Relaxed structures: Mg5Sn2

One point defect at a time was put into Mg5Sn2: Mg vacancy (11-fold site); Sn vacancy; Mg-on-Sn antisite. The perfect cell has 28 atoms. Its lattice was held, and the atoms relaxed.

Mg5Sn2 (C2/c), relaxed in r2SCAN:
{"group": "C2/c", "cell": {"a": 9.644, "b": 14.058, "c": 6.269, "beta": 130.55}, "sites": [["Mg", "4e", 0, 0.0001, 0.25], ["Mg", "4e", 0, 0.229, 0.25], ["Mg", "4e", 0, 0.2291, 0.75], ["Mg", "8f", 0.1709, 0.4093, 0.1706], ["Sn", "8f", 0.2268, 0.3771, 0.7268]]}

Mg5Sn2 (C2/c), relaxed in PBEsol:
{"group": "C2/c", "cell": {"a": 9.618, "b": 14.152, "c": 6.15, "beta": 129.75}, "sites": [["Mg", "4e", 0, 0.0002, 0.25], ["Mg", "4e", 0, 0.2297, 0.25], ["Mg", "4e", 0, 0.2299, 0.75], ["Mg", "8f", 0.1673, 0.4121, 0.167], ["Sn", "8f", 0.2271, 0.3764, 0.7273]]}

A neutral Mg vacancy (11-fold site) in Mg5Sn2 (C2/c), 28-atom cell, relaxed in r2SCAN:
27
Lattice="-3.6641 7.0292 -3.1346 -3.6641 -7.0292 -3.1346 -7.3281 0 6.2691" pbc="T T T"
Mg -7.413 -0.033 -4.696
Sn -5.354 1.732 -3.158
Mg -4.904 -1.245 -3.13
Mg -3.613 -3.686 -1.563
Mg -7.24 3.325 -1.572
Mg -7.262 -3.23 -1.538
Mg -7.286 0.004 -1.548
Mg -3.646 3.749 -1.516
Mg -6.125 -5.804 0.008
Sn -9.047 -5.331 0.023
Sn -12.755 -1.724 -0.006
Sn -5.275 -1.715 0.011
Mg -9.809 -1.227 -0.01
Mg -12.264 1.24 -0.032
Mg -4.829 1.206 0.049
Sn -9.298 1.748 -0.045
Sn -1.94 1.73 0.045
Mg -8.557 5.765 -0.005
Sn -5.616 5.283 0.069
Mg -7.305 -3.226 1.535
Mg -11.008 3.767 1.513
Mg -11.026 -3.79 1.561
Mg -7.311 -0.021 1.551
Mg -7.328 3.217 1.567
Sn -9.314 -1.721 3.065
Mg -9.771 1.255 3.114
Mg -7.446 -0.041 4.709

A neutral Mg vacancy (11-fold site) in Mg5Sn2 (C2/c), 28-atom cell, relaxed in PBEsol:
27
Lattice="-3.6972 7.076 -3.075 -3.6972 -7.076 -3.075 -7.3945 0 6.1499" pbc="T T T"
Mg -7.493 -0.047 -4.615
Mg -4.927 -1.22 -3.085
Sn -5.416 1.743 -3.1
Mg -3.658 -3.711 -1.539
Mg -7.318 -3.26 -1.515
Mg -7.357 0.009 -1.522
Mg -7.31 3.365 -1.545
Mg -3.703 3.767 -1.505
Mg -6.205 -5.871 0.01
Sn -9.132 -5.355 0.027
Sn -12.86 -1.749 -0.001
Sn -5.317 -1.722 0.004
Mg -9.919 -1.193 -0.003
Mg -12.34 1.209 -0.024
Mg -4.843 1.184 0.039
Sn -1.96 1.738 0.033
Sn -9.371 1.778 -0.035
Mg -8.611 5.844 0.009
Sn -5.667 5.318 0.075
Mg -11.127 -3.81 1.531
Mg -7.358 -3.249 1.511
Mg -7.372 -0.016 1.526
Mg -7.384 3.256 1.54
Mg -11.13 3.79 1.503
Sn -9.398 -1.738 3.001
Mg -9.889 1.23 3.056
Mg -7.514 -0.053 4.623

A neutral Sn vacancy in Mg5Sn2 (C2/c), 28-atom cell, relaxed in r2SCAN:
27
Lattice="-3.6641 7.0292 -3.1346 -3.6641 -7.0292 -3.1346 -7.3281 0 6.2691" pbc="T T T"
Mg -7.287 0.062 -4.668
Mg -4.872 -1.114 -3.094
Sn -5.354 1.87 -3.149
Mg -9.804 1.166 -3.031
Mg -3.555 3.808 -1.586
Mg -3.774 -3.756 -1.529
Mg -7.241 -3.243 -1.546
Mg -7.393 0.04 -1.549
Mg -7.671 3.059 -1.5
Mg -9.683 -1.372 -0.073
Sn -9.029 -5.241 0.005
Sn -12.627 -1.618 0.013
Sn -5.319 -1.631 -0.001
Mg -11.747 1.22 0.023
Mg -5.056 1.427 -0.023
Sn -1.999 1.665 0.002
Sn -5.622 5.192 -0.025
Mg -8.547 5.761 -0.041
Mg -2.356 -1.4 0.052
Mg -7.434 0.048 1.484
Mg -7.651 3.081 1.51
Mg -10.838 3.776 1.51
Mg -11.06 -3.764 1.561
Mg -7.211 -3.263 1.621
Mg -9.801 1.222 3.057
Sn -9.307 -1.739 3.153
Mg -7.293 0.036 4.688

A neutral Sn vacancy in Mg5Sn2 (C2/c), 28-atom cell, relaxed in PBEsol:
27
Lattice="-3.6972 7.076 -3.075 -3.6972 -7.076 -3.075 -7.3945 0 6.1499" pbc="T T T"
Mg -7.354 0.055 -4.585
Sn -5.406 1.88 -3.077
Mg -4.885 -1.092 -3.041
Mg -9.9 1.151 -2.994
Mg -3.596 3.825 -1.556
Mg -3.791 -3.781 -1.509
Mg -7.317 -3.272 -1.52
Mg -7.459 0.036 -1.523
Mg -7.751 3.076 -1.477
Mg -9.794 -1.323 -0.057
Sn -9.101 -5.273 -0.001
Sn -5.372 -1.659 -0.005
Sn -12.74 -1.642 0.014
Mg -2.416 -1.354 0.046
Mg -11.894 1.229 0.018
Mg -5.053 1.381 -0.019
Sn -2.015 1.684 0
Sn -5.686 5.215 -0.024
Mg -8.601 5.837 -0.033
Mg -11.139 -3.786 1.538
Mg -7.49 0.053 1.47
Mg -7.716 3.106 1.493
Mg -10.939 3.787 1.488
Mg -7.281 -3.298 1.581
Mg -9.898 1.213 3.007
Sn -9.385 -1.759 3.094
Mg -7.355 0.038 4.599

A neutral Mg-on-Sn antisite in Mg5Sn2 (C2/c), 28-atom cell, relaxed in r2SCAN:
28
Lattice="-3.6641 7.0292 -3.1346 -3.6641 -7.0292 -3.1346 -7.3281 0 6.2691" pbc="T T T"
Mg -7.325 0.023 -4.703
Sn -5.333 1.735 -3.152
Mg -4.91 -1.228 -3.132
Mg -9.734 1.279 -3.064
Mg -3.665 -3.786 -1.571
Mg -7.35 -3.24 -1.558
Mg -7.354 0.039 -1.552
Mg -7.314 3.217 -1.577
Mg -3.691 3.78 -1.583
Sn -8.976 -5.347 0.014
Sn -12.696 -1.731 0.022
Sn -5.351 -1.716 -0.021
Mg -2.435 -1.258 0
Mg -9.784 -1.208 0.002
Mg -12.18 1.251 0.009
Mg -4.954 1.282 -0.01
Sn -1.999 1.729 -0.005
Mg -9.279 1.765 0.007
Sn -5.624 5.32 -0.013
Mg -8.6 5.646 -0.002
Mg -10.979 3.775 1.541
Mg -10.964 -3.8 1.57
Mg -7.308 -3.245 1.6
Mg -7.349 0.011 1.555
Mg -7.287 3.209 1.578
Sn -9.342 -1.726 3.146
Mg -9.749 1.263 3.066
Mg -7.32 -0.009 4.699

A neutral Mg-on-Sn antisite in Mg5Sn2 (C2/c), 28-atom cell, relaxed in PBEsol:
28
Lattice="-3.6972 7.076 -3.075 -3.6972 -7.076 -3.075 -7.3945 0 6.1499" pbc="T T T"
Mg -7.384 0.015 -4.616
Mg -4.932 -1.212 -3.074
Sn -5.386 1.743 -3.085
Mg -3.686 -3.803 -1.537
Mg -7.417 -3.263 -1.533
Mg -7.421 0.043 -1.521
Mg -7.378 3.246 -1.54
Mg -3.73 3.798 -1.548
Mg -6.14 -5.812 0.042
Sn -9.06 -5.376 0.011
Sn -12.817 -1.764 0.011
Sn -5.401 -1.744 -0.014
Mg -9.9 -1.184 -0.005
Mg -2.486 -1.22 0.006
Mg -12.269 1.216 0.005
Mg -4.949 1.238 -0.005
Mg -9.374 1.784 0.009
Sn -2.003 1.756 -0.003
Sn -5.674 5.359 -0.013
Mg -8.648 5.737 -0.002
Mg -11.056 -3.815 1.536
Mg -7.422 0.013 1.527
Mg -7.345 3.238 1.537
Mg -11.105 3.79 1.518
Mg -7.39 -3.273 1.563
Mg -9.859 1.247 3.038
Sn -9.428 -1.741 3.084
Mg -7.385 -0.016 4.61
